Relaxed surfaces of YNiO3 (Pnma)

Miller indices refer to the conventional cell with roughly a = 5.5 Å, b = 7.4 Å, c = 5.2 Å. A slab's termination, or an adsorbate's site, needn't be the most stable one. Unless it was free, the lattice is the bulk crystal's, which may come from another functional.

A (201) slab (20 Ni, 60 O and 20 Y atoms, net moment 20.1 μB), relaxed in r2SCAN with the first 32 atoms held:
100
Lattice="7.3918 0 0 0 11.7073 0 0 0 27.2267" pbc="T T F"
O 4.061 0.09 11.615
O 7.027 0.09 11.615
O 5.544 2.363 11.763
Y 1.848 7.739 11.791
O 4.061 6.436 11.876
O 7.027 6.436 11.876
Y 5.544 4.542 12.3
O 5.544 9.606 12.501
Ni 0 10.123 12.606
Ni 3.696 10.123 12.606
O 1.848 10.639 12.711
Y 1.848 3.996 12.913
O 0.365 2.102 13.336
O 3.331 2.102 13.336
Y 5.544 0.799 13.421
O 1.848 6.175 13.45
O 0.365 8.448 13.598
O 3.331 8.448 13.598
Ni 0 6.551 13.819
Ni 3.696 6.551 13.819
O 4.061 4.655 14.04
O 7.027 4.655 14.04
Y 1.848 0.596 14.217
O 5.544 6.927 14.189
O 4.061 11.001 14.302
O 7.027 11.001 14.302
Y 5.544 9.106 14.725
O 5.544 2.463 14.927
Ni 0 2.98 15.032
Ni 3.696 2.98 15.032
O 1.848 3.496 15.137
Y 1.848 8.561 15.339
O 5.544 1.253 7.585
O 1.848 1.568 7.752
Ni 0.076 0.974 7.899
Ni 3.62 0.974 7.899
Y 1.848 6.563 8.283
O 1.848 8.77 8.439
O 0.302 4.662 8.497
O 3.394 4.662 8.497
Y 5.544 3.449 8.662
O 0.205 11.031 8.862
O 3.491 11.031 8.862
Ni 0.051 9.14 8.988
Ni 3.645 9.14 8.988
O 3.895 7.279 9.139
O 7.193 7.279 9.139
O 5.544 9.482 9.28
Y 1.848 3.194 9.35
O 4.036 1.965 9.53
O 7.052 1.965 9.53
Y 5.544 11.683 9.807
O 5.544 5.081 10.11
Ni 3.701 5.546 10.193
Ni 7.387 5.546 10.193
O 1.848 5.998 10.355
Y 1.848 11.119 10.441
Y 5.544 7.914 10.874
O 0.38 9.239 10.945
O 3.316 9.239 10.945
O 1.848 1.606 11.017
O 0.344 3.865 11.219
O 3.352 3.865 11.219
Ni 0.006 1.988 11.414
Ni 3.69 1.988 11.414
Y 5.544 5.358 15.793
O 0.356 6.669 15.776
O 3.34 6.669 15.776
O 1.848 10.707 15.906
O 0.415 1.311 16.013
O 3.281 1.311 16.013
Ni 0.012 11.135 16.265
Ni 3.683 11.135 16.265
O 4.059 9.218 16.463
O 7.029 9.218 16.463
O 4.064 3.893 16.655
O 7.024 3.893 16.655
Y 1.848 5.206 16.733
O 5.544 11.521 16.661
Y 5.544 1.997 17.291
O 5.544 7.082 17.265
Ni 3.712 7.536 17.44
Ni 7.376 7.536 17.44
O 1.848 7.967 17.499
Y 1.848 1.428 17.899
Y 5.544 9.889 18.207
O 0.363 11.185 18.193
O 3.333 11.185 18.193
O 1.848 3.664 18.31
O 0.214 5.881 18.48
O 3.482 5.881 18.48
Ni 3.744 3.983 18.563
Ni 7.344 3.983 18.563
O 3.865 2.192 18.754
O 7.223 2.192 18.754
Y 1.848 9.653 18.754
O 5.544 4.345 19.069
O 4.042 8.444 19.12
O 7.046 8.444 19.12
Y 5.544 6.535 19.343

A (121) slab (16 Ni, 48 O and 16 Y atoms, net moment 16 μB), relaxed in r2SCAN:
80
Lattice="7.5433 0 0 -0.459 10.5513 0 0 0 25.4776" pbc="T T F"
O 3.706 1.629 7.836
O -0.103 3.431 7.832
O -0.327 8.76 7.845
O 3.883 6.846 7.902
O 1.926 5.084 8.228
Y 1.902 2.734 8.587
Y 5.546 2.657 8.668
Ni 4.023 0.057 8.796
O 5.929 0.424 8.813
Ni 0.109 4.999 8.798
Ni -0.163 10.264 8.798
Ni 3.717 5.307 8.862
Y 2.021 7.737 8.864
O 1.75 9.964 8.863
Y 5.723 7.611 8.967
O 5.692 5.111 9.145
O 0.209 6.675 9.673
O 4.04 8.955 9.748
O 0.699 1.331 9.824
O 3.545 3.657 9.794
O 0.552 4.04 10.431
O 3.192 6.365 10.35
O 7.041 9.303 10.438
O 3.775 0.919 10.523
O 5.881 2.536 10.872
Y 5.785 0.087 11.17
Y 1.883 0.008 11.27
Ni 0.241 2.467 11.414
Ni 4.026 2.524 11.434
O 5.644 7.193 11.367
Ni -0.016 7.725 11.396
Ni 3.756 7.794 11.401
O 1.846 8.317 11.389
Y 6.159 4.985 11.494
Y 2.233 4.877 11.707
O 2.155 2.473 11.963
O 7.486 0.893 12.436
O 4.277 4.145 12.379
O 0.498 6.173 12.442
O 4.24 9.233 12.535
O 7.305 3.616 12.942
O 4.517 1.404 13.042
O 3.503 6.676 13.036
O -0.276 8.704 13.098
O 1.846 10.376 13.515
Y 1.768 7.971 13.77
Y 5.386 7.864 13.983
Ni -0.025 10.325 14.044
O 2.155 4.532 14.088
Ni 0.245 5.055 14.076
Ni 4.017 5.124 14.082
O 5.9 5.656 14.111
Ni 3.76 10.382 14.063
Y 2.577 2.289 14.208
Y 6.218 2.21 14.307
O 5.663 10.313 14.605
O 0.685 1.379 14.955
O 4.504 3.546 15.04
O 3.449 8.809 15.047
O 0.809 6.484 15.127
O 3.761 0.967 15.653
O -0.039 3.894 15.729
O 0.456 9.192 15.683
O 3.792 6.174 15.805
O 5.852 7.738 16.333
Y 5.821 5.238 16.511
O 2.251 2.885 16.615
Y 1.98 5.111 16.613
Ni 0.284 7.542 16.616
O 6.075 1.874 16.664
Ni 0.438 2.24 16.682
Ni 4.164 2.584 16.679
Ni 3.893 7.85 16.679
Y 5.998 10.192 16.809
Y 2.099 10.115 16.89
O 2.075 7.765 17.25
O 0.754 0.668 17.642
O 4.328 4.089 17.633
O 0.118 6.003 17.575
O 4.104 9.418 17.646

A (111) slab (16 Ni, 48 O and 16 Y atoms, net moment 16 μB), relaxed in r2SCAN with the first 31 atoms held:
80
Lattice="7.5433 0 0 3.5422 8.2953 0 0 0 28.7492" pbc="T T F"
Y 2.587 5.579 12.215
Y 6.226 5.515 12.341
O 2.326 3.026 12.351
O 7.765 1.309 12.454
O 4.517 6.995 12.703
Ni 4.231 3.17 12.873
Ni 8.002 3.17 12.873
O 7.487 7.64 13.044
O 8.24 5.03 13.292
Y 2.236 0.825 13.405
O 6.135 3.313 13.396
Y 5.874 0.761 13.531
O 3.775 4.696 13.948
O 3.945 1.988 14.39
O 9.869 6.97 14.359
Ni 4.231 6.463 14.551
Ni 8.002 6.463 14.551
O 8.518 2.643 14.711
O 6.135 5.956 14.742
O 4.686 8.23 15.153
Y 6.588 3.87 15.57
O 6.327 1.318 15.705
Y 2.684 3.806 15.696
O 7.765 7.896 15.809
O 8.518 5.286 16.057
Ni 0.688 1.461 16.228
Ni 4.46 1.461 16.228
O 3.945 5.931 16.398
O 4.697 3.322 16.647
O 2.593 1.605 16.75
Y 9.779 7.412 16.76
O 5.98 1.267 7.672
Ni 4.085 1.534 7.915
Ni 7.836 1.59 7.907
O 2.173 1.025 7.964
O 7.985 6.218 8.136
O 8.144 3.345 8.508
Y 6.183 7.289 8.9
O 5.879 4.784 9.012
O 3.839 3.058 9.078
Y 9.627 7.35 9.052
O 4.434 0.425 9.483
Ni 4.077 4.862 9.55
Ni 7.769 4.912 9.484
O 4.18 6.725 9.719
O 7.523 0.987 9.753
Y 5.863 2.571 9.964
O 2.164 5.053 9.973
Y 1.934 2.524 10.107
O 7.319 6.419 10.641
O 2.305 0.384 11.005
O 7.501 3.732 11.013
Ni 4.012 8.158 11.19
Ni 7.748 8.192 11.254
O 4.511 4.371 11.412
O 9.685 7.655 11.386
O 4.72 1.673 11.786
Y 5.887 7.365 16.84
O 7.704 2.947 17.33
O 0.449 0.22 17.631
O 6.286 5.289 17.673
Ni 8.225 4.695 17.878
Ni 4.465 4.777 17.932
O 5.053 0.923 18.043
O 2.638 4.254 18.205
O 8.638 6.508 18.441
Y 3.108 2.1 18.999
O 6.361 7.932 19.08
Y 6.617 2.155 19.3
O 4.264 6.262 19.321
O 4.936 3.78 19.457
Ni 4.426 8.132 19.456
Ni 8.296 8.078 19.569
O 7.957 4.215 19.725
O 1.136 1.558 19.924
Y 6.401 5.745 19.902
O 10.164 8.106 20.045
Y 9.764 5.719 20.104
O 4.612 1.355 20.437
O 8.045 6.798 20.946

A (201) slab (20 Ni, 60 O and 20 Y atoms, net moment 24 μB), relaxed in r2SCAN:
100
Lattice="7.3918 0 0 0 11.7073 0 0 0 27.4284" pbc="T T F"
O 2.117 2.063 7.303
Ni 3.09 0.881 7.971
Y 1.828 6.606 8.165
O 1.849 8.787 8.347
O 0.278 4.739 8.388
O 3.375 4.738 8.422
O 3.522 11.016 8.574
Y 5.593 3.608 8.66
O 0.258 10.973 8.777
Ni 3.647 9.147 8.886
Ni 0.073 9.165 8.933
O 3.903 7.3 9.037
O 7.175 7.291 9.03
O 4.228 1.873 9.135
Y 1.776 3.272 9.209
O 5.561 9.519 9.171
O 7 2.041 9.384
Y 5.719 0.037 9.636
O 5.529 5.18 10.047
Ni 0.005 5.616 10.103
Ni 3.673 5.592 10.098
O 1.851 6.066 10.246
Y 1.812 11.115 10.363
Y 5.544 7.931 10.744
O 1.859 1.628 10.785
O 3.293 9.27 10.82
O 0.38 9.238 10.871
O 0.352 3.927 11.111
O 3.331 3.882 11.051
Ni 3.717 1.994 11.225
Ni 0.002 2.045 11.265
O 4.124 0.115 11.422
O 7.032 0.14 11.477
O 5.56 2.431 11.65
O 4.046 6.475 11.749
Y 1.861 7.766 11.739
O 7.041 6.484 11.759
Y 5.549 4.59 12.234
O 5.545 9.581 12.36
Ni 7.383 10.145 12.501
Ni 3.719 10.156 12.477
O 1.86 10.678 12.602
Y 1.866 3.993 12.835
O 0.399 2.093 13.21
Y 5.544 0.811 13.266
O 3.325 2.086 13.253
O 1.849 6.183 13.362
O 3.339 8.443 13.498
O 0.358 8.451 13.513
Ni 0 6.552 13.714
Ni 3.696 6.55 13.714
O 4.054 4.651 13.915
O 7.035 4.66 13.93
O 5.544 6.919 14.066
Y 1.848 0.585 14.162
O 4.095 11.01 14.218
O 7.021 11.016 14.175
Y 5.562 9.11 14.593
O 5.556 2.425 14.827
Ni 3.687 2.957 14.927
Ni 0.023 2.946 14.952
O 1.849 3.521 15.069
Y 1.853 8.513 15.194
Y 5.557 5.336 15.689
O 0.35 6.627 15.679
O 3.345 6.618 15.67
O 1.864 10.671 15.778
O 0.428 1.28 16.006
O 3.336 1.255 15.952
Ni 0.022 11.109 16.204
Ni 3.698 11.057 16.163
O 4.048 9.176 16.317
O 7.027 9.22 16.377
O 6.989 3.833 16.609
O 4.076 3.865 16.557
O 5.555 11.474 16.643
Y 1.848 5.171 16.685
Y 5.507 1.988 17.066
O 5.547 7.036 17.183
Ni 3.701 7.486 17.325
Ni 7.369 7.51 17.33
O 1.833 7.923 17.382
Y 2.023 1.358 17.793
O 3.304 11.061 18.045
Y 5.472 9.83 18.22
O 1.865 3.584 18.258
O 0.532 11.229 18.294
O 0.207 5.802 18.392
O 3.479 5.811 18.399
Ni 3.769 3.938 18.496
Ni 7.343 3.955 18.543
O 3.954 2.129 18.651
Y 1.897 9.494 18.768
O 7.218 2.087 18.854
O 3.974 8.363 19.04
O 7.071 8.365 19.006
O 5.545 4.315 19.082
Y 5.524 6.496 19.263
Ni 6.786 0.514 19.457
O 5.813 11.04 20.126

A (031) slab (20 Ni, 60 O and 20 Y atoms, net moment 20 μB), relaxed in r2SCAN:
100
Lattice="5.4938 0 0 0 17.1789 0 0 0 26.4209" pbc="T T F"
Ni 0.156 16.824 7.879
O 1.831 16.401 8.343
O 2.577 2.704 8.407
Y 0.45 3.301 8.419
O 0.143 11.272 8.376
O 0.973 7.726 8.464
Y 2.291 11.738 8.499
O 4.07 7.393 8.601
O 5.31 1.248 8.825
O 1.606 5.193 8.808
O 1.203 13.803 8.812
Ni 2.782 14.835 8.839
O 4.285 15.98 8.753
Ni 5.435 6.316 8.896
O 4.442 4.682 9.193
O 2.861 9.762 9.22
O 3.723 13.263 9.174
Y 5.117 9.292 9.32
Y 3.122 0.771 9.401
Ni 2.754 3.993 9.808
Ni 5.448 12.532 9.793
Y 2.43 7.231 10.036
Y 0.355 15.633 10.456
O 1.12 3.225 10.586
O 0.24 6.599 10.74
O 1.669 11.716 10.655
O 3.794 2.704 10.828
O 2.554 15.182 10.759
O 4.38 11.239 10.867
Ni 5.475 1.59 10.954
Ni 2.782 10.149 11.03
O 1.65 0.494 11.083
O 1.085 9.113 11.104
O 2.907 5.249 11.208
O 3.866 8.573 11.338
O 5.349 13.697 11.312
O 4.371 17.17 11.336
Y 5.066 4.66 11.597
Y 3.149 13.197 11.61
Ni 0.04 7.854 12.1
Ni 2.73 16.44 12.116
Y 2.338 2.466 12.6
Y 0.392 11.086 12.606
O 0.146 1.936 12.895
O 1.603 7.122 12.93
O 2.584 10.481 12.877
O 1.084 15.701 12.885
Ni 2.722 5.541 13.146
O 4.427 6.603 13.081
O 3.821 15.208 13.122
O 1.074 4.408 13.299
O 1.68 13.014 13.34
Ni 5.469 14.075 13.275
O 2.893 0.502 13.525
O 3.831 3.916 13.536
O 5.33 9.136 13.544
O 4.35 12.495 13.491
Y 3.139 8.531 13.815
Y 5.085 17.151 13.821
Ni 5.477 3.177 14.305
Ni 2.787 11.763 14.321
Y 0.402 6.42 14.81
Y 2.319 14.957 14.824
O 1.625 2.447 15.085
O 2.602 5.919 15.109
O 1.119 11.044 15.083
O 0.16 14.368 15.213
O 4.397 1.944 15.338
O 3.832 10.504 15.317
Ni 0.035 9.468 15.391
Ni 2.728 0.848 15.467
O 1.633 8.377 15.553
O 1.047 16.913 15.593
O 5.301 4.435 15.662
O 2.987 13.018 15.681
O 4.416 7.901 15.766
O 3.867 16.391 15.835
Y 3.102 3.984 15.965
Y 5.176 12.386 16.385
Ni 2.701 7.085 16.628
Ni 0.007 15.624 16.613
Y 0.375 1.667 17.02
Y 2.37 10.325 17.101
O 0.976 6.354 17.247
O 0.114 9.854 17.201
O 1.695 14.935 17.228
Ni 2.688 13.301 17.525
O 2.563 1.19 17.596
Ni 0.035 4.782 17.582
O 3.949 5.814 17.609
O 4.353 14.424 17.613
O 1.539 3.637 17.667
O 1.323 12.223 17.82
Y 5.037 7.879 17.922
O 2.889 8.344 18.045
O 3.72 11.891 17.957
Y 3.197 16.316 18.002
O 5.324 16.913 18.014
O 4.578 3.216 18.078
Ni 2.903 2.792 18.542

A (031) slab (20 Ni, 60 O and 20 Y atoms, net moment 20 μB), relaxed in r2SCAN with the first 34 atoms held:
100
Lattice="5.4938 0 0 0 17.1789 0 0 0 25.9066" pbc="T T F"
Ni 2.747 0.848 10.986
Ni 0 9.437 10.986
O 1.662 8.365 11.093
O 1.085 16.955 11.093
O 5.344 4.432 11.325
O 4.408 7.862 11.333
O 2.897 13.021 11.325
O 3.832 16.451 11.333
Y 3.146 3.888 11.584
Y 5.095 12.478 11.584
Ni 2.747 7.104 12.098
Ni 0 15.693 12.098
Y 0.399 1.73 12.613
Y 2.348 10.32 12.613
O 2.597 1.186 12.872
O 1.085 6.346 12.864
O 0.15 9.776 12.872
O 1.662 14.936 12.864
O 3.832 5.843 13.104
O 4.408 14.432 13.104
Ni 0 4.771 13.21
Ni 2.747 13.36 13.21
O 1.662 3.699 13.317
O 1.085 12.288 13.317
O 2.897 8.355 13.549
O 5.344 16.945 13.549
O 4.408 3.196 13.557
O 3.832 11.785 13.557
Y 5.095 7.811 13.808
Y 3.146 16.401 13.808
Ni 2.747 2.438 14.323
Ni 0 11.027 14.323
Y 2.348 5.654 14.837
Y 0.399 14.243 14.837
Ni 0.175 7.533 7.867
Ni 2.572 16.122 7.867
O 0.152 1.978 8.342
O 1.864 7.136 8.29
O 2.595 10.568 8.342
O 0.883 15.726 8.29
Y 2.259 2.567 8.44
Y 0.488 11.157 8.44
O 4.296 6.708 8.736
O 3.944 15.297 8.736
O 2.906 0.521 8.849
O 1.197 4.574 8.779
Ni 2.797 5.581 8.808
O 5.335 9.11 8.849
O 1.55 13.164 8.779
Ni 5.444 14.17 8.808
O 3.734 4.005 9.167
O 4.507 12.594 9.167
Y 5.105 0.092 9.394
Y 3.136 8.681 9.394
Ni 5.449 3.257 9.784
Ni 2.792 11.847 9.784
Y 0.372 6.345 10.436
Y 2.374 14.934 10.436
O 1.661 2.428 10.604
O 1.086 11.017 10.604
O 2.568 5.871 10.72
O 0.179 14.46 10.72
O 4.386 1.918 10.841
O 3.854 10.507 10.841
O 1.107 1.691 15.074
O 1.64 10.28 15.074
O 0.172 5.069 15.174
O 2.575 13.659 15.174
O 3.809 1.157 15.3
O 4.432 9.746 15.3
Ni 0.024 0.109 15.404
Ni 2.723 8.698 15.404
O 1.092 7.581 15.531
O 1.655 16.171 15.531
O 2.971 3.709 15.694
O 5.27 12.299 15.694
O 3.866 7.113 15.778
O 4.375 15.702 15.778
Y 5.17 3.082 16.303
Y 3.07 11.671 16.303
Ni 0.033 6.321 16.595
Ni 2.714 14.91 16.595
Y 2.364 1.001 17.085
Y 0.382 9.59 17.085
O 0.118 0.495 17.212
O 1.74 5.639 17.215
O 2.629 9.084 17.212
O 1.007 14.228 17.215
Ni 2.706 4.008 17.491
Ni 0.041 12.597 17.491
O 4.317 5.148 17.581
O 3.924 13.737 17.581
O 1.323 2.939 17.749
O 1.423 11.528 17.749
O 3.728 2.583 17.901
O 4.512 11.173 17.901
Y 3.204 7.115 17.952
O 5.36 7.598 17.995
Y 5.037 15.704 17.952
O 2.881 16.187 17.995

A (112) slab (20 Ni, 60 O and 20 Y atoms, net moment 22 μB), relaxed in r2SCAN with the first 36 atoms held:
100
Lattice="9.2098 0 0 -2.6555 10.222 0 0 0 26.0593" pbc="T T F"
O 1.705 10.135 11.024
Ni 4.605 3.921 11.085
O 4.85 7.929 11.145
Ni 3.277 9.032 11.085
O 5.999 2.611 11.267
O 1.682 0.262 11.408
O 5.889 5.396 11.395
Y 0.393 8.308 11.396
Y 1.245 2.645 11.72
O 0.698 6.054 11.655
O 6.873 0.168 12.109
Ni 7.571 2.019 12.199
Ni 6.243 7.13 12.199
O -0.94 3.87 12.289
Y 4.687 1.393 12.679
O 2.579 8.206 12.743
O 4.25 3.776 12.99
Y 2.884 5.952 13.002
O 6.598 8.864 13.004
O -0.066 1.427 13.132
Ni 1.328 0.117 13.314
Ni 0 5.228 13.314
O -1.573 6.331 13.254
O 1.573 4.125 13.375
O 0.066 9.029 13.496
O 2.612 1.592 13.624
Y 6.326 4.504 13.626
O 4.959 6.68 13.638
O 6.631 2.25 13.885
Y 4.522 9.063 13.95
O 0.94 6.586 14.339
Ni 2.966 3.326 14.429
Ni 1.639 8.437 14.429
O 4.992 0.066 14.519
Y -1.245 7.811 14.908
O -0.698 4.402 14.973
O 3.941 8.292 7.546
O 7.951 1.259 7.861
Ni 6.495 4.765 7.968
Ni 5.116 9.622 7.978
O 4.225 1.096 8.439
O 2.589 5.567 8.359
Y 2.05 9.118 8.372
O 6.535 6.476 8.503
O 1.495 1.601 8.737
Y 2.86 3.378 8.71
O 7.625 3.629 8.846
O 6.586 9.046 8.782
Ni -0.106 2.466 8.858
O 4.993 4.042 8.871
Ni -1.329 7.754 8.913
O -0.024 6.432 9.004
Y 6.195 1.916 9.211
O -0.008 9.06 9.2
Y 4.373 6.585 9.286
O 3.922 9.915 9.525
O 0.885 3.89 9.804
Ni 2.885 0.689 9.866
Ni 1.595 5.818 9.917
O 2.361 7.707 10.049
Y -1.211 5.202 10.47
O 8.519 1.753 10.585
O 3.314 2.454 10.727
O 3.2 5.244 10.835
O -1.692 7.571 10.858
Y 6.182 9.76 10.852
Y -0.355 2.182 15.213
O 3.253 5.023 15.263
O 3.229 7.805 15.288
O -1.618 10.127 15.313
O 4.373 2.569 15.445
Ni 5.942 1.398 15.515
Ni 4.598 6.493 15.509
O 7.6 0.288 15.679
O 5.954 5.178 15.737
O 1.719 2.854 15.766
O 5.923 8.017 15.855
Y 3.094 0.809 16.049
O 0.767 8.777 16.19
Y 1.161 5.349 16.435
O 6.895 2.713 16.515
Ni 7.485 4.524 16.693
Ni 6.356 9.699 16.71
O -1.002 6.442 16.81
O 5.375 0.57 17.233
Y 4.375 4.015 17.209
Y 3.014 8.494 17.305
O 0.135 1.247 17.401
O 4.185 6.457 17.367
O -0.174 3.876 17.574
Ni -0.059 7.911 17.589
Ni 1.431 2.769 17.669
O -1.593 8.818 17.806
O 3.015 1.944 17.908
Y 6.225 6.953 17.875
O 1.46 7.073 17.948
O 2.339 4.298 17.986
Y 7.29 1.261 18.08
O 5.041 9.275 18.13
O 6.348 4.729 18.23

A (210) slab (16 Ni, 48 O and 16 Y atoms, net moment 16 μB), relaxed in r2SCAN:
80
Lattice="5.1691 0 0 0 15.7714 0 0 0 25.5995" pbc="T T F"
O 1.745 5.402 7.981
O 4.716 6.866 8.019
O 0.9 12.878 7.971
O 3.007 14.633 7.96
Ni 2.755 0.647 8.05
O 3.908 1.944 8.418
Y 2.64 7.353 8.642
O 3.552 9.574 8.693
Y 0.022 14.728 8.709
Ni 0.173 5.529 8.937
Ni 2.45 13.122 8.955
Y 2.663 3.727 9.145
Y 5.125 11.102 9.118
O 1.302 0.918 9.171
O 1.144 9.119 9.417
O 0.535 3.726 9.626
O 2.023 11.513 9.832
O 3.727 5.472 10.046
O 4.082 13.126 9.951
Ni 5.043 1.892 10.064
Ni 2.633 9.796 10.266
O 1.121 6.33 10.435
O 1.51 14.126 10.428
O 4.5 0.033 10.606
O 3.179 8.054 10.727
O 3.56 2.66 10.998
O 4.208 10.512 11.113
Y 2.361 0.314 11.21
Y 0.182 8.241 11.27
Ni 2.661 6.367 11.527
Ni 5.095 14.172 11.525
Y 5.124 4.439 11.707
O 0.985 2.138 11.819
Y 2.667 12.302 11.827
O 1.656 10.034 11.974
O 2.138 4.643 12.25
O 0.492 12.547 12.383
O 4.251 6.365 12.645
O 3.555 14.216 12.642
Ni 2.595 2.862 12.738
Ni 0.011 10.764 12.862
O 1.666 7.262 12.955
O 0.97 15.182 12.957
O 3.077 1.08 13.216
O 4.723 8.984 13.349
O 4.24 3.593 13.626
Y 0.082 1.325 13.772
O 3.569 11.489 13.781
Y 2.54 9.188 13.892
Ni 0.077 7.259 14.072
Ni 2.511 15.226 14.074
Y 2.767 5.386 14.33
Y 4.946 13.313 14.389
O 1.624 3.114 14.486
O 0.976 10.967 14.602
O 0.595 5.573 14.873
O 1.915 13.593 14.993
O 3.706 7.297 15.164
O 4.095 15.273 15.171
Ni 0.048 3.831 15.333
Ni 2.458 11.735 15.536
O 1.497 0.501 15.649
O 1.142 8.155 15.554
O 4.608 2.114 15.768
O 3.12 9.901 15.973
O 3.728 4.508 16.182
O 3.887 12.709 16.428
Y 2.54 2.525 16.482
Y 0.078 9.9 16.454
Ni 5.035 0.504 16.645
Ni 2.758 8.098 16.663
O 0.967 4.053 16.906
Y 2.607 14.67 16.891
Y 0.055 6.274 16.958
O 1.324 11.683 17.181
Ni 0.17 12.98 17.549
O 3.484 0.749 17.628
O 2.132 6.761 17.581
O 4.33 8.225 17.619
O 0.423 14.766 17.639

A (112) slab (20 Ni, 60 O and 20 Y atoms, net moment 22 μB), relaxed in r2SCAN with the first 36 atoms held:
100
Lattice="9.2098 0 0 -2.6555 10.222 0 0 0 26.6285" pbc="T T F"
O 5.999 2.611 11.267
O 1.682 0.262 11.408
O 5.889 5.396 11.395
Y 0.393 8.308 11.396
Y 1.245 2.645 11.72
O 0.698 6.054 11.655
O 6.873 0.168 12.109
Ni 7.571 2.019 12.199
Ni 6.243 7.13 12.199
O -0.94 3.87 12.289
Y 4.687 1.393 12.679
O 2.579 8.206 12.743
O 4.25 3.776 12.99
Y 2.884 5.952 13.002
O 6.598 8.864 13.004
O -0.066 1.427 13.132
Ni 1.328 0.117 13.314
Ni 0 5.228 13.314
O -1.573 6.331 13.254
O 1.573 4.125 13.375
O 0.066 9.029 13.496
O 2.612 1.592 13.624
Y 6.326 4.504 13.626
O 4.959 6.68 13.638
O 6.631 2.25 13.885
Y 4.522 9.063 13.95
O 0.94 6.586 14.339
Ni 2.966 3.326 14.429
Ni 1.639 8.437 14.429
O 4.992 0.066 14.519
Y -1.245 7.811 14.908
O -0.698 4.402 14.973
Y -0.393 2.148 15.232
O 3.321 5.06 15.234
O -1.682 10.194 15.22
O 3.211 7.845 15.362
O 3.469 7.652 7.459
Ni 6.627 4.445 8.011
O 7.572 2.908 8.094
O 4.19 1.04 8.447
O 2.659 5.598 8.395
Y 1.972 8.994 8.383
Y 2.948 3.406 8.742
O 6.698 6.114 8.668
O 6.294 8.577 8.762
O 1.591 1.615 8.858
Ni -0.008 2.521 8.926
Ni -1.383 7.645 8.948
O 5.077 3.897 8.985
O 0.067 6.406 9.021
Y 4.56 6.795 9.218
O -0.115 9.068 9.21
Y 6.128 1.7 9.325
O 3.869 9.729 9.446
Ni 2.897 0.689 9.887
O 0.928 4.02 9.854
Ni 1.652 5.847 9.931
O 2.275 7.65 10.1
O 8.442 1.724 10.502
Y -1.187 5.262 10.519
Y 6.171 9.678 10.63
O 3.333 2.471 10.749
O 3.235 5.307 10.832
O -1.673 7.533 10.868
Ni 4.624 3.981 11.044
O 1.68 10.163 10.967
Ni 3.26 9.024 11.126
O 4.843 7.919 11.182
Ni 5.903 1.448 15.533
Ni 4.624 6.52 15.519
O 4.349 2.556 15.553
O 7.445 0.303 15.699
O 6.043 5.269 15.714
Y 3.041 0.691 15.77
O 1.722 2.856 15.79
O 5.887 8.024 15.844
O 0.707 8.716 16.115
Y 1.271 5.319 16.318
O 6.859 2.806 16.572
Ni 7.642 4.625 16.701
O -0.927 6.447 16.738
Ni 6.27 9.745 16.738
Y 4.803 4.127 17.299
O -0.088 1.336 17.42
O 4.233 6.407 17.395
Y 3.001 8.449 17.392
O 5.083 0.455 17.501
O 0.134 3.954 17.594
Ni -0.027 7.872 17.592
Ni 1.341 2.49 17.712
O -1.56 8.809 17.763
O 2.454 1.034 17.892
O 1.493 6.954 17.9
Y 6.255 7.106 17.925
Y 7.045 1.322 18.216
O 6.654 4.993 18.243
O 4.957 9.266 18.196
Ni 3.943 1.764 18.413
O 2.888 3.354 18.357
O 5.372 2.577 18.983

A (010) slab (8 Ni, 24 O and 8 Y atoms, net moment 8 μB), relaxed in r2SCAN with the first 14 atoms held:
40
Lattice="5.1691 0 0 0 5.4938 0 0 0 28.6007" pbc="T T F"
O 3.598 1.085 12.829
O 4.156 3.832 12.829
Ni 0 0 13.194
Ni 2.585 2.747 13.194
O 1.013 1.662 13.559
O 1.571 4.408 13.559
Y 2.488 0.399 15.042
O 3.09 2.597 15.042
Y 0.097 3.146 15.042
O 4.664 5.344 15.042
O 1.013 1.662 16.525
O 1.571 4.408 16.525
Ni 0 0 16.89
Ni 2.585 2.747 16.89
O 3.001 2.562 7.422
O 4.752 5.309 7.422
Y 2.688 0.417 7.865
Y 5.066 3.164 7.865
O 0.994 1.664 9.06
O 1.59 4.411 9.06
Ni 0.028 0.003 9.453
Ni 2.556 2.75 9.453
O 3.572 1.049 9.809
O 4.182 3.796 9.809
O 0.512 0.152 11.351
Y 5.078 2.333 11.388
O 2.072 2.899 11.351
Y 2.675 5.08 11.388
O 3.592 1.094 17.241
O 4.161 3.841 17.241
O 0.486 0.137 18.673
O 2.099 2.884 18.673
Y 5.053 2.38 18.842
Y 2.7 5.127 18.842
O 3.68 1.141 20.212
O 4.074 3.888 20.212
Ni 2.5 2.628 20.556
Ni 0.084 5.374 20.556
O 0.998 1.581 20.785
O 1.587 4.328 20.785
